Relaxed structures from a DFT study of interstitial Cl in amorphous In-Ga-Zn oxide (In:Ga:Zn = 10:1:1)

They can include metastable forms and reference structures, such as a clean host or a free molecule. Learned potentials proposed many of the starting structures, and made any amorphous part.

A periodic cell (ClGa6In60O105Zn6, charge -1), relaxed in r2SCAN:
178
Lattice="13.2396 0 0 0 13.2396 0 0 0 13.2396" pbc="T T T"
O 12.806 6.207 0.001
O 9.877 10.266 0.004
O 6.601 0.907 0.279
O 5.085 7.739 0.302
In 6.315 9.602 0.4
Zn 9.015 11.981 0.385
In 8.53 3.614 0.578
In 0.79 8.027 0.586
In 2.039 11.517 0.579
O 1.189 3.622 0.669
O 11.435 12.655 0.69
In 5.941 5.784 0.753
O 3.517 2.6 1.027
O 9.365 1.744 1.058
O 7.976 5.829 1.083
O 2.542 6.809 1.125
O 3.944 12.201 1.145
O 1.5 0.381 1.201
O 6.43 3.61 1.164
In 11.179 5.715 1.319
In 9.572 8.625 1.373
In 3.03 4.712 1.459
O 2.216 9.545 1.453
O 0.172 11.102 1.522
O 12.233 1.992 1.591
O 7.718 9.21 1.914
In 7.702 0.852 2.224
O 5.087 9.892 2.175
In 12.772 13.042 2.244
O 9.82 4.195 2.287
In 3.689 8.238 2.267
O 8.84 12.411 2.257
In 2.781 1.375 2.58
In 0.203 3.478 2.584
O 4.895 5.326 2.612
O 13.216 7.997 2.57
O 10.211 7.034 2.732
O 10.672 9.842 2.65
Ga 4.295 11.498 2.821
In 10.571 2.269 2.896
Ga 5.694 3.538 2.966
O 12.408 5.21 2.979
O 1.888 4.841 3.181
In 0.962 9.886 3.233
O 6.245 1.771 3.289
In 8.655 5.658 3.296
Zn 6.572 8.94 3.458
In 9.181 10.894 3.575
O 4.059 2.863 3.699
O 3.684 13.209 3.708
O 11.375 0.477 3.798
Cl 6.265 12.136 3.813
O 1.331 2.248 3.9
In 11.53 8.35 3.868
O 2.971 10.703 3.903
In 0.87 6.513 4.005
O 4.888 8.009 4.048
O 0.692 12.721 3.966
O 8.906 1.754 4.053
O 6.934 4.423 4.104
O 7.534 7.17 4.124
O 2.206 8.14 4.061
O 11.982 3.006 4.549
In 5.693 6.167 4.718
O 7.778 9.857 4.732
O 12.805 9.901 4.756
In 2.656 3.843 4.92
In 13.001 1.148 5.044
In 4.939 1.248 4.961
O 9.404 4.892 5.216
In 11.478 4.903 5.156
O 12.337 6.8 5.174
In 2.296 12.317 5.206
O 10.097 11.586 5.328
In 8.107 3.173 5.399
In 3.534 9.164 5.381
In 9.87 0.408 5.476
O 10.342 8.644 5.614
O 4.396 4.967 5.887
O 1.53 5.369 5.857
In 8.337 8.045 5.914
O 7.929 13.08 6.106
O 6.309 2.308 6.26
O 3.353 2.457 6.331
O 5.213 10.243 6.287
In 11.413 10.38 6.322
In 7.166 11.21 6.289
O 3.934 13.16 6.343
O 1.02 0.317 6.581
O 6.457 7.064 6.565
O 2.49 10.696 6.623
O 11.638 0.686 6.747
O 9.174 2.1 6.911
Zn 11.512 7.455 6.923
O 3.683 7.955 7.115
In 3.038 6.028 7.188
O 11.471 5.438 7.42
O 7.663 9.532 7.404
In 4.92 3.368 7.492
O 12.598 9.039 7.502
O 9.502 7.364 7.729
In 4.255 11.6 7.712
In 7.404 0.919 7.819
In 2.555 1.109 7.793
In 5.603 8.714 7.755
Zn 1.172 9.936 7.753
Ga 12.901 13.22 7.992
O 6.348 12.227 8.136
Zn 6.321 6.104 8.229
O 10.497 10.698 8.383
In 10.592 1.971 8.466
O 7.567 4.735 8.562
In 9.544 5.472 8.577
O 0.112 11.474 8.589
In 13.016 4.897 8.686
O 4.581 5.155 8.681
O 12.643 2.877 8.771
O 1.722 5.655 8.832
In 9.001 9.091 8.896
O 6.182 2.209 8.996
O 3.404 2.641 8.985
O 3.536 12.976 9.127
O 0.945 0.739 9.236
O 4.795 10.109 9.196
O 6.846 7.782 9.254
O 11.62 0.4 9.424
O 8.817 0.638 9.421
O 1.902 9.314 9.441
O 9.931 3.621 9.535
In 12.119 9.698 9.524
O 12.803 7.707 9.912
In 10.144 12.215 9.984
In 6.346 11.261 10.079
In 4.583 1.236 10.161
In 1.588 7.406 10.197
O 8.355 10.777 10.21
In 6.828 3.885 10.315
In 3.193 4.305 10.268
Ga 13.195 1.969 10.369
O 10.328 8.821 10.509
O 9.908 6.04 10.618
In 0.671 12.268 10.567
O 12.389 5.127 10.704
O 4.083 7.565 10.822
In 3.333 9.773 10.916
O 6.16 13.178 10.925
O 12.013 11.272 11.019
O 1.463 3.044 11.116
O 4.939 3.274 11.149
Ga 10.755 4.205 11.091
In 6.061 7.553 11.122
In 7.96 0.893 11.458
O 2.164 5.727 11.465
In 11.6 7.306 11.549
O 11.743 2.633 11.566
O 6.805 5.635 11.651
Zn 8.978 9.674 11.703
O 0.253 0.696 11.849
O 7.845 2.909 11.841
O 2.085 11.35 11.759
O 5.088 10.501 11.865
O 9.657 13.101 11.985
O 2.118 8.311 12.135
O 3.868 0.903 12.158
In 0.501 4.631 12.232
O 7.628 8.351 12.243
In 8.679 6.347 12.298
Ga 3.4 6.912 12.556
O 12.561 8.912 12.681
In 1.928 1.704 12.807
O 10.13 4.576 12.825
In 5.35 12.512 12.863
In 11.233 1.195 12.961
O 4.206 5.19 13.003
In 5.231 2.479 13.074
O 7.175 11.438 13.119
O 10.279 7.27 13.229
In 11.911 10.778 13.151

A periodic cell (ClGa6In60O105Zn6, charge -1), relaxed in HSE06:
178
Lattice="13.2396 0 0 0 13.2396 0 0 0 13.2396" pbc="T T T"
O 10.254 7.271 0.004
O 9.86 10.257 0.011
O 6.581 0.888 0.296
O 5.044 7.738 0.379
In 6.268 9.571 0.382
Zn 8.952 11.948 0.382
In 8.518 3.615 0.582
In 0.787 8.023 0.588
In 2.023 11.511 0.569
O 1.199 3.642 0.657
O 11.472 12.678 0.683
In 5.934 5.792 0.774
O 3.513 2.602 1.031
O 9.352 1.754 1.082
O 7.961 5.795 1.069
O 2.529 6.808 1.123
O 3.923 12.18 1.125
O 1.505 0.397 1.197
O 6.421 3.595 1.162
In 11.17 5.71 1.315
In 9.547 8.622 1.388
O 2.208 9.541 1.445
In 3.038 4.718 1.456
O 0.177 11.118 1.538
O 12.219 2.017 1.597
O 7.644 9.039 1.836
In 7.703 0.848 2.23
O 5.083 9.916 2.185
In 12.792 13.067 2.243
O 9.807 4.195 2.286
In 3.696 8.249 2.254
O 8.8 12.386 2.26
In 2.768 1.384 2.583
In 0.214 3.49 2.561
O 4.9 5.308 2.615
O 13.223 7.983 2.576
O 10.213 7.023 2.728
O 10.636 9.818 2.671
Ga 4.278 11.507 2.813
In 10.58 2.291 2.92
Ga 5.705 3.536 2.971
O 12.406 5.197 2.954
O 1.897 4.846 3.171
In 0.965 9.865 3.222
O 6.281 1.781 3.312
In 8.662 5.654 3.305
Zn 6.59 8.949 3.448
In 9.252 10.953 3.625
O 4.075 2.847 3.707
O 3.68 13.216 3.686
O 11.393 0.498 3.795
O 1.332 2.276 3.884
In 11.534 8.331 3.859
O 2.952 10.712 3.899
Cl 6.243 12.156 3.85
In 0.887 6.513 4
O 4.897 8.006 4.032
O 2.216 8.143 4.047
O 0.705 12.771 3.968
O 8.933 1.743 4.077
O 6.941 4.427 4.113
O 7.559 7.162 4.147
O 11.989 3.016 4.563
In 5.703 6.178 4.719
O 7.817 9.887 4.705
O 12.803 9.883 4.732
In 4.941 1.24 4.948
In 2.679 3.852 4.906
In 13.012 1.168 5.043
O 9.417 4.855 5.195
In 11.478 4.901 5.152
O 12.345 6.779 5.16
In 2.293 12.32 5.199
O 10.193 11.617 5.339
In 8.106 3.155 5.393
In 3.538 9.167 5.362
In 9.902 0.429 5.508
O 10.354 8.632 5.613
O 1.57 5.382 5.827
O 4.414 4.971 5.886
In 8.343 8.059 5.912
O 7.991 13.046 6.143
O 6.306 2.293 6.259
O 3.335 2.475 6.342
O 5.214 10.246 6.273
In 11.438 10.35 6.316
In 7.155 11.21 6.276
O 3.922 13.168 6.318
O 1.02 0.321 6.583
O 6.461 7.075 6.55
O 2.497 10.701 6.614
O 11.659 0.729 6.748
O 9.167 2.101 6.933
Zn 11.523 7.445 6.92
O 3.7 7.943 7.073
In 3.042 6.028 7.179
O 11.481 5.449 7.438
O 7.67 9.538 7.381
In 4.909 3.352 7.485
O 12.599 9.043 7.517
O 9.497 7.375 7.739
In 5.595 8.72 7.731
In 4.26 11.613 7.689
In 7.41 0.914 7.817
In 2.548 1.112 7.789
Zn 1.192 9.95 7.78
Ga 12.901 13.23 7.997
O 6.343 12.234 8.118
Zn 6.329 6.085 8.189
O 10.495 10.702 8.388
In 10.594 1.983 8.48
O 7.589 4.759 8.614
In 9.557 5.503 8.621
O 0.111 11.476 8.607
In 13.011 4.873 8.696
O 4.568 5.14 8.664
O 12.646 2.865 8.791
O 1.692 5.68 8.803
In 9.007 9.122 8.876
O 6.182 2.208 8.989
O 3.408 2.631 8.991
O 3.559 12.999 9.093
O 0.938 0.736 9.235
O 6.817 7.777 9.204
O 4.801 10.123 9.168
O 11.593 0.383 9.401
O 8.803 0.633 9.432
O 1.957 9.264 9.421
O 9.968 3.645 9.535
In 12.094 9.713 9.526
O 12.796 7.758 9.975
In 10.13 12.22 9.99
In 6.329 11.268 10.062
In 4.589 1.234 10.159
In 1.567 7.396 10.197
O 8.333 10.777 10.205
In 6.829 3.869 10.323
In 3.208 4.287 10.261
Ga 13.209 1.974 10.39
O 10.306 8.831 10.502
In 0.649 12.275 10.578
O 12.415 5.103 10.709
O 9.936 6.049 10.651
O 4.115 7.604 10.881
In 3.33 9.762 10.914
O 6.156 13.171 10.928
O 11.998 11.273 11.028
O 1.467 3.057 11.127
Ga 10.779 4.2 11.108
In 6.086 7.506 11.062
O 4.945 3.269 11.158
In 7.948 0.887 11.442
O 2.2 5.723 11.431
O 11.712 2.588 11.567
O 6.822 5.622 11.634
In 11.582 7.346 11.584
Zn 8.952 9.662 11.704
O 0.297 0.702 11.836
O 7.841 2.889 11.842
O 5.06 10.522 11.844
O 2.05 11.323 11.753
O 9.622 13.094 12.002
O 2.094 8.287 12.124
O 3.872 0.912 12.151
In 0.539 4.668 12.229
O 7.597 8.327 12.204
In 8.675 6.339 12.306
Ga 3.407 6.924 12.57
O 12.533 8.925 12.746
In 1.937 1.711 12.806
O 10.125 4.563 12.832
In 5.339 12.502 12.862
In 11.169 1.214 13
O 4.214 5.207 13.015
In 5.226 2.462 13.083
O 7.127 11.401 13.137
O 12.789 6.213 13.225
In 11.888 10.795 13.164

A periodic cell (Ga6In60O105Zn6), relaxed in r2SCAN:
177
Lattice="13.2396 0 0 0 13.2396 0 0 0 13.2396" pbc="T T T"
O 9.811 10.229 0.011
O 6.593 0.878 0.264
In 6.265 9.557 0.331
O 4.99 7.748 0.441
Zn 8.945 11.944 0.384
In 1.986 11.475 0.52
In 8.545 3.592 0.565
In 0.777 7.997 0.583
O 1.205 3.6 0.67
O 11.364 12.616 0.747
In 5.944 5.793 0.813
O 9.386 1.715 1.064
O 3.536 2.554 1.084
O 7.977 5.76 1.065
O 2.498 6.764 1.133
O 3.882 12.155 1.071
O 1.528 0.352 1.234
O 6.445 3.546 1.202
In 11.186 5.695 1.318
In 9.515 8.593 1.385
In 3.036 4.676 1.464
O 2.234 9.531 1.453
O 0.154 11.08 1.519
O 12.267 1.946 1.596
O 7.565 8.836 1.762
In 7.725 0.882 2.18
In 3.692 8.214 2.249
In 12.795 13.032 2.236
O 9.846 4.178 2.278
O 5.181 10.009 2.257
O 8.542 12.275 2.272
In 2.864 1.261 2.637
In 0.248 3.435 2.596
O 4.896 5.265 2.643
O 13.202 7.989 2.571
O 10.624 9.839 2.635
O 10.217 7.016 2.729
Ga 4.184 11.448 2.742
In 10.612 2.255 2.888
Ga 5.711 3.461 2.985
O 12.438 5.177 2.978
O 1.914 4.803 3.199
In 0.943 9.859 3.228
O 6.293 1.673 3.344
In 8.666 5.633 3.289
Zn 6.57 8.933 3.407
In 9.276 10.967 3.645
O 4.018 13.084 3.653
O 11.371 0.404 3.805
O 4.109 2.765 3.757
O 1.39 2.199 3.908
In 11.517 8.347 3.856
O 2.9 10.698 3.893
O 0.794 12.765 3.934
O 8.946 1.779 4.039
In 0.868 6.479 4
O 4.878 7.994 4.007
O 6.949 4.394 4.089
O 7.546 7.156 4.115
O 2.184 8.124 4.06
O 12.019 2.97 4.534
O 7.695 9.992 4.594
In 5.68 6.142 4.68
O 12.735 9.969 4.718
In 2.678 3.802 4.929
In 13.011 1.112 5.049
In 5.048 1.21 5.03
In 11.504 4.877 5.145
O 9.427 4.865 5.211
O 12.319 6.801 5.162
In 2.311 12.28 5.237
In 8.121 3.175 5.402
In 3.526 9.143 5.357
In 9.816 0.435 5.48
O 9.965 11.612 5.495
O 10.302 8.698 5.563
O 7.649 13.169 5.848
O 4.388 4.958 5.882
O 1.519 5.336 5.855
In 8.331 8.044 5.867
O 5.211 10.267 6.218
In 7.174 11.23 6.241
O 6.325 2.375 6.293
In 11.398 10.379 6.349
O 3.941 13.139 6.307
O 3.353 2.439 6.372
O 6.447 7.059 6.512
O 1.02 0.274 6.597
O 2.496 10.667 6.634
O 11.635 0.662 6.743
O 9.153 2.01 6.904
Zn 11.507 7.435 6.909
O 3.699 7.939 7.08
In 3.024 6.021 7.18
O 7.686 9.53 7.311
O 11.486 5.404 7.404
In 4.903 3.375 7.515
O 12.59 9.013 7.489
O 9.522 7.346 7.678
In 5.616 8.714 7.684
In 4.272 11.587 7.698
In 7.372 0.897 7.78
In 2.532 1.107 7.816
Zn 1.17 9.904 7.765
Ga 12.89 13.187 8
Zn 6.338 6.067 8.145
O 6.39 12.199 8.11
O 10.482 10.661 8.378
In 10.588 1.925 8.478
O 7.581 4.717 8.538
In 9.56 5.457 8.56
O 0.093 11.431 8.597
In 13.024 4.847 8.674
O 4.59 5.166 8.684
O 12.648 2.828 8.771
O 1.724 5.628 8.836
In 8.972 9.053 8.865
O 6.177 2.185 8.996
O 3.39 2.638 9.009
O 3.568 12.979 9.091
O 6.892 7.774 9.154
O 4.82 10.081 9.157
O 0.933 0.699 9.262
O 11.604 0.341 9.425
O 8.8 0.597 9.385
O 1.936 9.235 9.409
O 9.935 3.595 9.511
In 12.088 9.665 9.521
O 12.788 7.695 9.927
In 10.115 12.171 9.983
In 6.34 11.238 10.079
In 4.578 1.233 10.17
In 1.564 7.363 10.211
O 8.341 10.735 10.183
In 6.845 3.855 10.297
In 3.201 4.294 10.28
Ga 13.201 1.951 10.389
O 10.298 8.784 10.492
O 9.911 6.009 10.604
In 0.6 12.24 10.584
O 12.4 5.088 10.693
O 4.106 7.555 10.876
In 3.323 9.734 10.893
O 6.148 13.156 10.908
In 6.087 7.461 10.987
O 11.962 11.234 11.037
O 1.456 3.008 11.139
Ga 10.755 4.177 11.077
O 4.948 3.265 11.154
In 7.952 0.87 11.428
O 2.181 5.698 11.482
O 11.72 2.588 11.551
O 6.817 5.592 11.615
In 11.58 7.288 11.555
Zn 8.949 9.629 11.688
O 2.049 11.308 11.712
O 7.857 2.88 11.833
O 5.046 10.489 11.844
O 0.223 0.663 11.893
O 9.631 13.063 11.985
O 2.104 8.282 12.133
O 3.861 0.9 12.161
In 0.503 4.611 12.236
O 7.574 8.302 12.158
In 8.672 6.322 12.286
Ga 3.401 6.898 12.587
O 12.539 8.896 12.7
In 1.927 1.685 12.847
O 10.14 4.555 12.812
In 5.331 12.497 12.842
In 11.248 1.131 12.941
O 4.24 5.182 13.034
In 5.228 2.473 13.081
O 7.141 11.384 13.059
O 12.795 6.187 13.229
O 10.257 7.253 13.229
In 11.847 10.743 13.18
